Relaxed point defects in MgZn7Se8 (F-43m)

Each is one defect in a periodic cell, named by the atoms that it adds and removes. Nearby atoms may have rearranged, and its site needn't be the most stable one. Unless it was free, the lattice is the bulk crystal's, which may come from another functional.

Sb in place of one Mg atom (Mg3SbSe32Zn28, charge +3), loosely relaxed in r2SCAN:
64
Lattice="0 11.4021 0 -11.4021 0 0 0 0 11.4021" pbc="T T T"
Sb -0.004 11.388 0.012
Zn -2.928 2.929 0.114
Zn -8.474 8.476 0.114
Se -4.299 1.428 1.428
Se -9.929 1.472 1.45
Se -1.424 4.305 1.425
Se -9.972 7.1 1.427
Se -7.094 9.976 1.423
Se -7.164 4.232 1.453
Se -4.234 7.167 1.465
Se -1.483 9.92 1.484
Zn -2.946 0.109 2.945
Zn -5.706 2.874 2.869
Zn -0.109 2.926 2.925
Zn -8.528 5.687 2.865
Zn -2.876 5.699 2.873
Zn -11.292 8.46 2.938
Zn -5.706 8.523 2.872
Zn -8.475 11.29 2.92
Se -7.172 1.462 4.216
Se -9.936 4.227 4.219
Se -1.468 7.165 4.234
Se -4.238 9.929 4.236
Se -1.428 1.429 4.297
Se -4.276 4.276 4.278
Se -7.125 7.117 4.276
Se -9.969 9.972 4.294
Zn -11.396 0 5.699
Mg -5.702 0.013 5.699
Zn -8.526 2.871 5.684
Zn -2.869 2.873 5.709
Mg -11.385 5.7 5.697
Zn -5.697 5.698 5.694
Zn -8.525 8.53 5.703
Zn -2.874 8.524 5.704
Se -9.965 1.436 7.093
Se -7.116 4.282 7.112
Se -4.278 7.116 7.122
Se -1.424 9.976 7.093
Se -4.221 1.463 7.17
Se -1.454 4.231 7.166
Se -9.935 7.179 7.168
Se -7.169 9.943 7.169
Zn -8.473 0.112 8.472
Zn -11.292 2.925 8.471
Zn -5.689 2.873 8.524
Zn -8.525 5.71 8.524
Zn -2.867 5.688 8.527
Zn -5.703 8.529 8.526
Zn -0.113 8.47 8.468
Zn -2.924 11.291 8.47
Se -1.452 1.47 9.931
Se -4.221 4.227 9.936
Se -7.173 7.182 9.936
Se -9.93 9.946 9.925
Se -7.095 1.437 9.964
Se -9.962 4.301 9.961
Se -1.428 7.101 9.97
Se -4.293 9.972 9.969
Zn -8.469 2.929 11.291
Zn -2.932 8.465 11.293
Zn -5.7 0 11.394
Zn -11.396 5.695 11.394
Mg -5.698 5.703 11.385

Sb in place of one Mg atom (Mg3SbSe32Zn28, charge +1), loosely relaxed in r2SCAN:
64
Lattice="0 11.4021 0 -11.4021 0 0 0 0 11.4021" pbc="T T T"
Zn -5.707 0 0.013
Zn -8.507 2.895 0.005
Zn -2.928 2.922 0.039
Zn -11.396 5.688 0.011
Mg -5.677 5.722 0.008
Zn -8.476 8.471 0.038
Se -4.289 1.441 1.432
Se -1.427 4.281 1.435
Se -9.956 7.108 1.431
Se -7.119 9.972 1.436
Se -7.13 4.27 1.469
Se -4.219 7.18 1.465
Se -1.484 9.917 1.491
Se -9.801 1.603 1.676
Zn -2.876 0.065 2.886
Zn -5.696 2.878 2.877
Zn -8.522 5.703 2.878
Zn -2.844 5.719 2.861
Zn -11.332 8.523 2.883
Zn -5.679 8.555 2.862
Zn -8.473 11.362 2.948
Zn -0.041 2.928 2.95
Se -1.446 7.183 4.228
Se -4.216 9.951 4.23
Se -1.424 1.435 4.308
Se -7.13 1.486 4.277
Se -9.914 4.268 4.278
Se -4.262 4.299 4.277
Se -7.098 7.137 4.277
Se -9.963 9.976 4.306
Zn -11.396 0.002 5.727
Mg -5.675 0.001 5.688
Zn -8.541 2.856 5.732
Zn -2.867 2.875 5.716
Mg -11.398 5.724 5.688
Zn -5.693 5.704 5.709
Zn -8.526 8.533 5.714
Zn -2.848 8.548 5.688
Se -9.973 1.427 7.144
Se -4.272 1.488 7.148
Se -7.116 4.282 7.13
Se -1.459 4.273 7.139
Se -9.913 7.128 7.147
Se -4.262 7.136 7.11
Se -7.126 9.94 7.138
Se -1.428 9.972 7.128
Zn -8.504 0.004 8.508
Zn -11.395 2.896 8.508
Zn -2.872 5.695 8.533
Zn -5.699 8.528 8.532
Zn -0.037 8.465 8.485
Zn -2.935 11.364 8.484
Zn -5.731 2.853 8.566
Zn -8.544 5.672 8.564
Se -1.653 1.596 9.807
Se -9.804 9.747 9.806
Se -4.269 4.265 9.927
Se -7.131 7.132 9.925
Se -7.14 1.417 9.992
Se -9.98 4.261 9.988
Se -1.424 7.102 9.971
Se -4.294 9.975 9.972
Sb -11.31 0.083 11.329
Zn -2.878 8.52 11.346

Sb in place of one Mg atom (Mg3SbSe32Zn28, charge -1), loosely relaxed in r2SCAN:
64
Lattice="0 11.4021 0 -11.4021 0 0 0 0 11.4021" pbc="T T T"
Zn -0.005 5.668 0.023
Zn -5.734 11.398 0.023
Zn -8.568 2.834 0.085
Zn -2.921 2.921 0.051
Mg -5.653 5.752 0.058
Zn -8.484 8.483 0.055
Se -4.127 7.275 1.315
Se -4.287 1.428 1.461
Se -9.946 1.457 1.455
Se -7.135 4.267 1.462
Se -1.432 4.277 1.454
Se -9.976 7.114 1.462
Se -7.125 9.971 1.455
Se -1.647 9.755 1.911
Zn -8.576 0.072 2.826
Zn -11.331 2.826 2.826
Zn -2.882 5.802 2.779
Zn -5.6 8.52 2.78
Zn -5.713 2.878 2.873
Zn -8.525 5.688 2.873
Zn -2.894 0.087 3.01
Zn -11.315 8.509 3.01
Se -7.172 1.487 4.247
Se -9.916 4.23 4.248
Se -4.259 4.325 4.233
Se -7.079 7.144 4.233
Se -1.397 1.482 4.325
Se -1.465 7.111 4.309
Se -4.293 9.939 4.31
Se -9.921 10.006 4.325
Zn -8.565 2.837 5.732
Zn -2.864 2.898 5.675
Mg -0.001 5.635 5.693
Zn -5.703 5.701 5.673
Zn -8.506 8.539 5.675
Zn -2.856 8.547 5.718
Mg -5.77 11.401 5.694
Zn -0.017 11.386 5.726
Se -4.322 1.517 7.067
Se -7.124 4.28 7.115
Se -9.887 7.083 7.068
Se -4.291 7.111 7.128
Se -1.433 9.97 7.143
Se -9.989 1.417 7.169
Se -1.473 4.236 7.158
Se -7.169 9.929 7.159
Zn -2.978 0.028 8.454
Zn -2.887 5.658 8.546
Zn -11.376 8.427 8.456
Zn -5.745 8.515 8.545
Zn -8.53 0.004 8.574
Zn -5.735 2.843 8.56
Zn -11.4 2.877 8.575
Zn -8.561 5.668 8.56
Se -1.715 1.641 9.776
Se -9.763 9.689 9.779
Se -4.305 4.259 9.947
Se -1.377 7.019 9.896
Se -7.147 7.1 9.947
Se -4.384 10.026 9.896
Se -7.14 1.438 10.002
Se -9.964 4.263 10.003
Zn -2.457 8.947 10.992
Sb -0.548 10.857 11.055

Sb in place of one Mg atom (Mg3SbSe32Zn28, atomic moments summing to 0.5 μB), loosely relaxed in r2SCAN:
64
Lattice="0 11.4021 0 -11.4021 0 0 0 0 11.4021" pbc="T T T"
Zn -8.506 2.889 0.032
Mg -5.657 5.74 0.019
Zn -0.009 5.689 0.027
Zn -2.79 8.602 0.032
Zn -5.704 11.384 0.027
Zn -2.957 2.895 0.074
Zn -8.508 8.448 0.072
Se -1.37 10.031 1.378
Se -4.302 1.412 1.464
Se -7.108 4.289 1.477
Se -1.446 4.269 1.454
Se -9.983 7.095 1.463
Se -4.202 7.197 1.464
Se -7.13 9.953 1.453
Se -9.774 1.628 1.729
Zn -0.028 8.608 2.804
Zn -2.789 11.37 2.811
Zn -5.712 2.857 2.883
Zn -8.54 5.685 2.883
Zn -2.864 5.722 2.876
Zn -5.679 8.534 2.875
Zn -0.064 2.895 2.961
Zn -8.507 11.335 2.958
Se -1.452 7.196 4.213
Se -4.203 9.944 4.215
Se -1.445 1.414 4.321
Se -7.143 1.464 4.284
Se -9.931 4.256 4.287
Se -4.276 4.286 4.288
Se -7.11 7.119 4.29
Se -9.984 9.95 4.317
Zn -8.563 2.832 5.732
Zn -2.874 2.855 5.726
Zn -5.71 5.683 5.727
Mg -0.007 5.739 5.668
Zn -8.541 8.524 5.724
Zn -2.869 8.527 5.688
Mg -5.66 11.391 5.668
Zn -0.009 11.385 5.727
Se -9.987 1.409 7.148
Se -7.137 4.261 7.144
Se -1.47 4.292 7.118
Se -4.278 7.119 7.128
Se -7.106 9.929 7.118
Se -1.449 9.951 7.137
Se -4.282 1.467 7.153
Se -9.931 7.117 7.151
Zn -0.027 2.893 8.518
Zn -0.063 8.446 8.511
Zn -2.956 11.334 8.511
Zn -8.505 11.37 8.52
Zn -5.729 2.835 8.575
Zn -8.56 5.673 8.575
Zn -2.876 5.681 8.556
Zn -5.714 8.522 8.555
Se -1.726 1.627 9.782
Se -9.777 9.678 9.783
Se -4.283 4.255 9.942
Se -7.141 7.118 9.946
Se -7.131 1.404 10.003
Se -9.99 4.266 10
Se -1.446 7.089 9.992
Se -4.305 9.947 9.994
Sb -10.896 0.498 10.903

Sb in place of one Mg atom (Mg7SbSe64Zn56, charge +2, atomic moments summing to 0.7 μB), relaxed in r2SCAN:
128
Lattice="-11.4021 0 11.4021 0 11.4021 11.4021 -11.4021 11.4021 0" pbc="T T T"
Sb 0 0 0
Zn -2.92 2.923 0.082
Zn -8.484 8.487 0.079
Zn -2.921 0.084 2.921
Zn -5.723 2.871 2.872
Zn -0.083 2.923 2.92
Zn -8.531 5.681 2.87
Zn -2.871 5.724 2.871
Zn -11.322 8.487 2.918
Zn -5.68 8.531 2.87
Zn -8.484 11.323 2.917
Se -4.277 4.276 4.278
Se -7.124 7.123 4.278
Se -9.972 9.973 4.3
Se -12.829 12.83 4.3
Zn -8.53 2.872 5.678
Zn -2.872 2.871 5.723
Zn -5.701 5.702 5.701
Zn -8.531 8.531 5.722
Zn -2.871 8.531 5.679
Zn -14.248 8.558 5.716
Zn -11.401 11.404 5.736
Mg -5.701 11.399 5.701
Zn -8.555 14.251 5.717
Mg -11.399 17.101 5.702
Se -7.124 4.276 7.124
Se -4.277 7.123 7.124
Se -12.828 9.975 7.134
Se -9.974 12.829 7.135
Se -9.948 7.157 7.157
Se -7.159 9.946 7.159
Se -15.647 12.855 7.157
Se -12.857 15.645 7.159
Zn -8.481 0.084 8.481
Zn -11.318 2.923 8.481
Zn -5.679 2.872 8.53
Zn -8.53 5.725 8.53
Zn -2.871 5.681 8.531
Zn -5.723 8.531 8.532
Zn -0.08 8.486 8.483
Zn -2.918 11.322 8.483
Zn -14.248 5.722 8.554
Zn -17.088 8.558 8.555
Zn -11.394 8.556 8.552
Zn -14.25 11.413 8.554
Zn -8.554 11.397 8.554
Zn -11.41 14.252 8.556
Zn -5.718 14.251 8.554
Zn -8.556 17.092 8.556
Se -7.156 7.156 9.949
Se -9.942 9.942 9.942
Se -12.859 12.859 9.945
Se -15.645 15.645 9.947
Se -9.974 4.3 9.974
Se -12.829 7.135 9.974
Se -15.67 9.975 9.975
Se -4.299 9.973 9.972
Se -18.504 12.83 9.974
Se -7.134 12.829 9.975
Se -9.975 15.671 9.975
Se -12.83 18.505 9.973
Zn -8.482 2.923 11.318
Zn -2.918 8.486 11.322
Zn -11.402 5.74 11.401
Zn -14.252 8.556 11.409
Zn -8.552 8.556 11.393
Zn -17.068 11.405 11.402
Mg -11.401 11.399 11.402
Zn -5.736 11.404 11.401
Zn -14.248 14.252 11.394
Zn -8.556 14.252 11.409
Mg -17.101 17.101 11.405
Zn -11.402 17.073 11.402
Mg -5.701 17.101 11.4
Se -12.829 4.3 12.829
Se -9.974 7.135 12.829
Se -18.504 9.973 12.831
Se -7.133 9.975 12.829
Se -15.669 12.829 12.829
Se -4.299 12.83 12.829
Se -12.828 15.671 12.829
Se -9.973 18.505 12.831
Se -15.647 7.157 12.856
Se -12.862 9.942 12.862
Se -21.275 12.933 12.931
Se -9.944 12.86 12.86
Se -18.563 15.643 12.872
Se -7.159 15.645 12.857
Se -15.643 18.563 12.87
Se -12.935 21.273 12.935
Zn -8.555 5.721 14.248
Zn -5.716 8.558 14.248
Zn -14.25 11.397 14.249
Zn -8.553 11.413 14.25
Zn -17.086 14.252 14.248
Zn -11.394 14.253 14.248
Zn -14.248 17.092 14.248
Zn -11.41 8.555 14.252
Se -12.855 7.156 15.648
Se -15.645 9.946 15.645
Se -18.561 12.871 15.644
Se -7.156 12.855 15.648
Se -21.333 15.643 15.643
Se -9.946 15.645 15.645
Se -12.869 18.563 15.644
Se -15.642 21.334 15.643
Se -9.975 9.975 15.67
Se -12.829 12.83 15.669
Se -15.678 15.679 15.678
Se -18.527 18.529 15.678
Zn -8.556 8.559 17.087
Zn -11.402 11.405 17.067
Zn -14.249 14.252 17.085
Zn -17.103 17.106 17.103
Mg -11.403 17.101 17.102
Mg -17.102 22.798 17.104
Se -12.831 9.974 18.503
Se -9.974 12.83 18.504
Se -18.528 15.679 18.528
Se -15.678 18.529 18.528
Se -15.643 12.871 18.561
Se -12.872 15.643 18.563
Se -21.336 18.563 18.562
Se -18.564 21.335 18.564
Se -12.93 12.932 21.275
Se -15.643 15.644 21.333
Se -18.562 18.563 21.337
Se -21.271 21.274 21.271

Sb in place of one Mg atom (Mg3SbSe32Zn28, charge +3), loosely relaxed in HSE06:
64
Lattice="0 11.4021 0 -11.4021 0 0 0 0 11.4021" pbc="T T T"
Sb -0.003 11.393 0.006
Zn -2.921 2.921 0.105
Zn -8.48 8.479 0.102
Se -4.291 1.421 1.422
Se -9.94 1.459 1.441
Se -7.168 4.231 1.448
Se -1.42 4.296 1.42
Se -9.977 7.108 1.421
Se -7.103 9.978 1.419
Se -4.233 7.166 1.458
Se -1.464 9.934 1.465
Zn -2.931 0.099 2.93
Zn -5.705 2.863 2.859
Zn -0.103 2.918 2.918
Zn -8.537 5.694 2.858
Zn -2.864 5.699 2.863
Zn -11.3 8.47 2.928
Zn -5.702 8.535 2.862
Zn -8.48 11.296 2.917
Se -7.171 1.458 4.221
Se -9.941 4.227 4.221
Se -1.46 7.165 4.234
Se -4.235 9.938 4.234
Se -1.422 1.422 4.289
Se -4.274 4.273 4.273
Se -7.126 7.125 4.273
Se -9.977 9.977 4.289
Mg -5.701 0.01 5.699
Zn -8.535 2.864 5.692
Zn -2.859 2.863 5.704
Mg -11.388 5.699 5.697
Zn -5.7 5.699 5.699
Zn -8.536 8.54 5.702
Zn -2.864 8.535 5.702
Zn -11.4 11.401 5.699
Se -9.971 1.427 7.098
Se -7.122 4.277 7.121
Se -4.274 7.124 7.126
Se -1.42 9.978 7.102
Se -4.223 1.459 7.169
Se -1.449 4.23 7.168
Se -9.94 7.175 7.168
Se -7.169 9.948 7.168
Zn -8.48 0.105 8.479
Zn -11.292 2.918 8.479
Zn -5.693 2.864 8.535
Zn -8.535 5.706 8.534
Zn -2.859 5.694 8.537
Zn -5.703 8.539 8.537
Zn -0.103 8.477 8.476
Zn -2.92 11.297 8.477
Se -1.445 1.461 9.938
Se -4.223 4.228 9.94
Se -7.171 7.177 9.939
Se -9.94 9.955 9.938
Se -7.099 1.427 9.97
Se -9.971 4.299 9.97
Se -1.421 7.109 9.976
Se -4.289 9.977 9.976
Zn -8.478 2.92 11.291
Zn -2.924 8.474 11.3
Zn -5.7 -0.001 11.399
Zn -11.399 5.698 11.399
Mg -5.698 5.702 11.387

Sb in place of one Mg atom (Mg3SbSe32Zn28, charge +2, atomic moments summing to 0.7 μB), loosely relaxed in HSE06:
64
Lattice="0 11.4021 0 -11.4021 0 0 0 0 11.4021" pbc="T T T"
Zn -2.908 2.906 0.061
Zn -8.492 8.491 0.061
Se -4.284 1.424 1.421
Se -1.423 4.286 1.421
Se -9.974 7.115 1.421
Se -7.113 9.976 1.421
Se -9.88 1.519 1.52
Se -7.154 4.244 1.453
Se -4.242 7.157 1.46
Se -1.515 9.884 1.515
Zn -2.909 0.064 2.909
Zn -5.701 2.859 2.856
Zn -0.063 2.906 2.907
Zn -8.54 5.698 2.856
Zn -2.86 5.696 2.859
Zn -11.335 8.49 2.909
Zn -5.703 8.539 2.858
Zn -8.493 11.336 2.906
Se -7.157 1.463 4.237
Se -9.936 4.241 4.237
Se -1.461 7.156 4.241
Se -4.242 9.937 4.241
Se -1.423 1.424 4.284
Se -4.273 4.275 4.273
Se -7.124 7.125 4.272
Se -9.975 9.977 4.284
Mg -5.697 0.007 5.696
Zn -8.54 2.859 5.698
Zn -2.857 2.859 5.7
Mg -11.391 5.701 5.696
Zn -5.7 5.7 5.699
Zn -8.54 8.542 5.7
Zn -2.859 8.54 5.702
Zn 0.001 11.401 5.701
Se -9.972 1.426 7.111
Se -7.122 4.277 7.121
Se -4.273 7.125 7.123
Se -1.422 9.976 7.112
Se -4.239 1.463 7.156
Se -1.454 4.245 7.154
Se -9.936 7.16 7.156
Se -7.154 9.944 7.153
Zn -8.496 0.061 8.495
Zn -11.337 2.903 8.495
Zn -5.7 2.859 8.539
Zn -8.54 5.7 8.539
Zn -2.857 5.698 8.54
Zn -5.7 8.542 8.539
Zn -0.062 8.491 8.491
Zn -2.908 11.337 8.491
Se -1.521 1.52 9.878
Se -4.238 4.241 9.935
Se -7.157 7.16 9.935
Se -9.879 9.877 9.877
Se -7.112 1.426 9.972
Se -9.973 4.288 9.972
Se -1.422 7.115 9.974
Se -4.284 9.977 9.974
Zn -8.496 2.903 11.336
Zn -2.908 8.491 11.335
Mg -5.697 5.701 11.391
Zn 0.001 5.698 11.4
Sb -11.401 11.4 11.399
Zn -5.702 11.401 11.4

Sb in place of one Mg atom (Mg3SbSe32Zn28, charge +1), loosely relaxed in HSE06:
64
Lattice="0 11.4021 0 -11.4021 0 0 0 0 11.4021" pbc="T T T"
Zn -5.706 0 0.007
Zn -8.513 2.887 0.005
Zn -2.917 2.914 0.044
Zn -11.398 5.693 0.007
Mg -5.675 5.723 0.012
Zn -8.484 8.481 0.043
Se -4.284 1.432 1.43
Se -1.421 4.28 1.435
Se -9.966 7.115 1.429
Se -7.119 9.978 1.434
Se -7.128 4.271 1.462
Se -4.219 7.18 1.463
Se -1.456 9.942 1.467
Se -9.815 1.584 1.66
Zn -2.868 0.054 2.878
Zn -5.698 2.865 2.866
Zn -0.035 2.916 2.937
Zn -8.534 5.701 2.867
Zn -2.848 5.707 2.858
Zn -11.343 8.531 2.878
Zn -5.693 8.552 2.859
Zn -8.483 11.365 2.936
Se -1.449 7.179 4.23
Se -4.22 9.949 4.23
Se -1.421 1.432 4.298
Se -7.128 1.474 4.277
Se -9.925 4.271 4.277
Se -4.265 4.288 4.277
Se -7.112 7.133 4.277
Se -9.967 9.978 4.298
Zn -11.399 0 5.716
Zn -8.546 2.853 5.722
Zn -2.859 2.864 5.712
Mg -11.4 5.725 5.689
Zn -5.697 5.702 5.707
Zn -8.535 8.541 5.711
Zn -2.848 8.551 5.7
Mg -5.674 11.401 5.689
Se -9.976 1.422 7.143
Se -4.264 1.473 7.146
Se -7.121 4.278 7.133
Se -1.451 4.27 7.139
Se -9.926 7.135 7.145
Se -4.265 7.133 7.121
Se -7.128 9.948 7.139
Se -1.422 9.976 7.13
Zn -8.512 0.005 8.521
Zn -11.393 2.888 8.521
Zn -2.858 5.698 8.545
Zn -5.7 8.541 8.544
Zn -0.037 8.478 8.496
Zn -2.92 11.363 8.496
Zn -5.715 2.852 8.56
Zn -8.547 5.686 8.559
Se -1.64 1.581 9.826
Se -9.818 9.758 9.827
Se -4.265 4.267 9.938
Se -7.13 7.134 9.938
Se -7.135 1.422 9.989
Se -9.976 4.265 9.989
Se -1.421 7.112 9.979
Se -4.286 9.978 9.979
Sb -11.304 0.093 11.32
Zn -2.869 8.531 11.356

Sb in place of one Mg atom (Mg3SbSe32Zn28, atomic moments summing to 0.6 μB), relaxed in HSE06:
64
Lattice="0 11.4021 0 -11.4021 0 0 0 0 11.4021" pbc="T T T"
Zn -8.52 2.878 0.024
Mg -5.667 5.731 0.02
Zn -0.005 5.693 0.014
Zn -5.704 11.393 0.014
Zn -2.939 2.884 0.066
Zn -8.513 8.458 0.066
Zn -2.798 8.599 0.061
Se -1.432 4.263 1.445
Se -7.134 9.965 1.445
Se -1.343 10.052 1.357
Se -4.291 1.402 1.461
Se -7.117 4.28 1.467
Se -9.996 7.106 1.461
Se -4.222 7.175 1.469
Se -9.789 1.608 1.712
Zn -0.05 8.597 2.811
Zn -2.799 11.347 2.81
Zn -5.706 2.85 2.868
Zn -8.548 5.692 2.868
Zn -2.858 5.703 2.867
Zn -5.695 8.54 2.867
Zn -0.054 2.884 2.952
Zn -8.513 11.343 2.952
Se -1.458 7.173 4.236
Se -4.225 9.94 4.234
Se -1.451 1.402 4.301
Se -7.136 1.461 4.288
Se -9.937 4.261 4.287
Se -4.276 4.274 4.286
Se -7.123 7.122 4.285
Se -9.995 9.947 4.302
Zn -8.56 2.839 5.728
Zn -2.858 2.85 5.715
Zn -5.706 5.692 5.714
Mg -0.006 5.729 5.68
Zn -8.547 8.539 5.715
Zn -2.858 8.541 5.705
Mg -5.668 11.39 5.68
Zn -0.005 11.393 5.714
Se -9.987 1.41 7.146
Se -4.276 1.461 7.147
Se -7.132 4.266 7.142
Se -1.456 4.28 7.128
Se -9.936 7.122 7.147
Se -4.276 7.121 7.132
Se -7.118 9.941 7.128
Se -1.432 9.964 7.145
Zn -0.014 2.878 8.53
Zn -0.055 8.457 8.523
Zn -2.939 11.343 8.523
Zn -8.52 11.384 8.53
Zn -5.718 2.839 8.569
Zn -8.56 5.68 8.568
Zn -2.858 5.692 8.558
Zn -5.706 8.54 8.558
Se -1.701 1.609 9.799
Se -9.789 9.697 9.8
Se -4.276 4.26 9.949
Se -7.137 7.121 9.947
Se -7.137 1.411 9.997
Se -9.986 4.261 9.997
Se -1.451 7.107 10.006
Se -4.29 9.947 10.006
Sb -10.916 0.481 10.926

Sb in place of one Mg atom (Mg3SbSe32Zn28, charge -1), relaxed in HSE06:
64
Lattice="0 11.4021 0 -11.4021 0 0 0 0 11.4021" pbc="T T T"
Zn -5.728 0 0.016
Zn -2.898 2.902 0.047
Zn -0.001 5.675 0.016
Zn -8.501 8.506 0.048
Zn -8.57 2.833 0.08
Mg -5.642 5.762 0.064
Se -4.128 7.275 1.328
Se -9.966 1.437 1.436
Se -4.278 1.416 1.455
Se -7.125 4.278 1.45
Se -1.425 4.278 1.453
Se -9.987 7.125 1.455
Se -7.125 9.978 1.453
Se -1.659 9.743 1.887
Zn -8.577 0.067 2.823
Zn -11.337 2.825 2.822
Zn -2.888 5.78 2.789
Zn -5.623 8.515 2.79
Zn -5.707 2.869 2.859
Zn -8.534 5.696 2.859
Zn -2.888 0.07 3.005
Zn -11.333 8.515 3.005
Se -7.156 1.474 4.249
Se -9.929 4.247 4.249
Se -4.265 4.311 4.248
Se -7.092 7.137 4.248
Se -1.398 1.481 4.318
Se -1.465 7.099 4.304
Se -4.304 9.939 4.304
Se -9.922 10.006 4.318
Zn -8.554 2.849 5.709
Zn -2.862 2.883 5.688
Mg -0.006 5.64 5.698
Zn -5.704 5.699 5.691
Zn -8.52 8.541 5.688
Zn -2.854 8.549 5.703
Mg -5.764 11.397 5.698
Zn -0.01 11.393 5.714
Se -9.978 1.425 7.146
Se -4.313 1.493 7.079
Se -7.127 4.277 7.123
Se -9.911 7.091 7.08
Se -4.284 7.12 7.13
Se -1.433 9.971 7.133
Se -1.468 4.237 7.158
Se -7.167 9.935 7.158
Zn -2.957 0.009 8.474
Zn -2.883 5.665 8.547
Zn -11.394 8.448 8.475
Zn -5.739 8.52 8.547
Zn -8.535 0.013 8.562
Zn -5.719 2.847 8.557
Zn -11.39 2.868 8.562
Zn -8.556 5.684 8.557
Se -1.683 1.616 9.788
Se -9.788 9.722 9.79
Se -1.386 7.031 9.907
Se -4.373 10.017 9.907
Se -7.14 1.444 9.995
Se -9.96 4.263 9.995
Se -4.297 4.26 9.959
Se -7.144 7.106 9.959
Zn -2.465 8.938 11.006
Sb -0.545 10.86 11.065

Si in place of one Zn atom (Mg4Se32SiZn27, charge +2), loosely relaxed in r2SCAN:
64
Lattice="0 11.4021 0 -11.4021 0 0 0 0 11.4021" pbc="T T T"
Se -4.3 1.417 1.42
Se -9.981 7.146 1.415
Se -1.464 9.925 1.439
Se -7.155 9.987 1.42
Se -10.025 1.542 1.538
Se -7.16 4.242 1.451
Se -1.346 4.192 1.503
Se -4.229 7.138 1.46
Zn -5.718 2.844 2.835
Si -0.013 2.845 2.844
Zn -8.527 5.741 2.767
Zn -5.719 8.535 2.837
Zn -0.024 8.543 2.839
Zn -2.893 11.353 2.763
Zn -2.897 5.735 2.936
Zn -8.523 11.35 2.931
Se -10.026 4.15 4.145
Se -7.162 1.462 4.232
Se -1.349 1.507 4.186
Se -1.463 7.173 4.243
Se -4.237 9.946 4.222
Se -4.306 4.266 4.267
Se -7.155 7.106 4.266
Se -9.986 9.948 4.271
Zn -8.526 2.761 5.747
Zn -2.895 2.928 5.739
Zn -5.73 5.701 5.709
Mg -0.043 5.711 5.704
Zn -8.55 8.531 5.72
Zn -2.881 8.544 5.709
Zn -11.334 11.354 5.737
Mg -5.696 11.395 5.696
Se -9.988 1.418 7.141
Se -4.231 1.461 7.143
Se -7.153 4.265 7.107
Se -9.956 7.142 7.142
Se -4.294 7.115 7.119
Se -7.164 9.941 7.145
Se -1.434 9.982 7.104
Se -1.461 4.247 7.164
Zn -5.717 2.84 8.548
Zn -0.026 2.843 8.545
Zn -8.549 5.716 8.533
Zn -2.88 5.696 8.55
Zn -5.723 8.54 8.537
Zn -0.013 8.53 8.547
Zn -2.877 11.375 8.545
Zn -8.548 11.371 8.552
Se -1.467 1.445 9.92
Se -9.983 4.273 9.944
Se -7.165 7.152 9.934
Se -9.956 9.944 9.94
Se -7.157 1.421 9.987
Se -4.234 4.222 9.951
Se -1.434 7.095 9.987
Se -4.296 9.963 9.968
Zn -2.893 2.758 11.361
Zn -8.527 2.924 11.355
Zn -11.329 5.731 11.363
Mg -5.695 5.704 11.386
Zn -2.873 8.535 11.383
Zn -8.548 8.553 11.372
Zn -5.723 11.381 11.386
Mg -0.042 11.384 11.377

Si in place of one Zn atom (Mg4Se32SiZn27), relaxed in r2SCAN:
64
Lattice="0 11.4021 0 -11.4021 0 0 0 0 11.4021" pbc="T T T"
Mg -0.009 0.018 0.005
Mg -5.692 5.711 0.003
Zn -2.837 8.545 0.015
Zn -8.573 8.554 0.027
Zn -5.718 11.4 0.004
Se -4.301 1.431 1.425
Se -1.44 4.301 1.435
Se -7.133 9.985 1.44
Se -9.893 1.48 1.505
Se -7.151 4.272 1.466
Se -9.95 7.107 1.453
Se -4.229 7.16 1.475
Se -1.44 9.912 1.476
Si -0.854 1.98 1.972
Zn -5.737 2.842 2.843
Zn -2.873 5.731 2.927
Zn -11.395 8.512 2.854
Zn -5.723 8.53 2.86
Zn -8.515 11.38 2.931
Zn -2.877 11.367 2.857
Zn -8.591 5.632 2.952
Se -10.016 4.152 4.156
Se -7.151 1.473 4.277
Se -1.405 1.451 4.288
Se -4.303 4.282 4.281
Se -7.129 7.124 4.291
Se -1.437 7.154 4.275
Se -4.246 9.916 4.251
Se -9.968 9.953 4.288
Zn -8.6 2.949 5.647
Mg -11.301 5.657 5.647
Mg -5.688 0.003 5.705
Zn -2.865 2.925 5.727
Zn -5.706 5.726 5.731
Zn -8.525 8.549 5.733
Zn -2.828 8.548 5.72
Zn -11.333 11.392 5.73
Se -9.945 1.448 7.119
Se -4.232 1.48 7.148
Se -7.136 4.297 7.127
Se -1.43 4.28 7.144
Se -4.266 7.149 7.143
Se -1.405 9.992 7.122
Se -9.932 7.162 7.167
Se -7.147 9.962 7.182
Zn -2.842 0.015 8.529
Zn -5.728 2.858 8.53
Zn 0 2.853 8.515
Zn -2.827 5.714 8.541
Zn -8.561 0.012 8.564
Zn -8.535 5.725 8.569
Zn -11.389 8.548 8.554
Zn -5.691 8.573 8.58
Se -1.457 1.48 9.902
Se -4.256 4.259 9.907
Se -7.129 1.435 9.983
Se -9.975 4.278 9.97
Se -1.415 7.128 9.984
Se -7.156 7.187 9.965
Se -9.948 9.951 9.953
Se -4.249 9.997 9.988
Zn -8.524 2.901 11.401
Zn -2.894 2.857 11.359
Zn -11.355 5.725 11.4
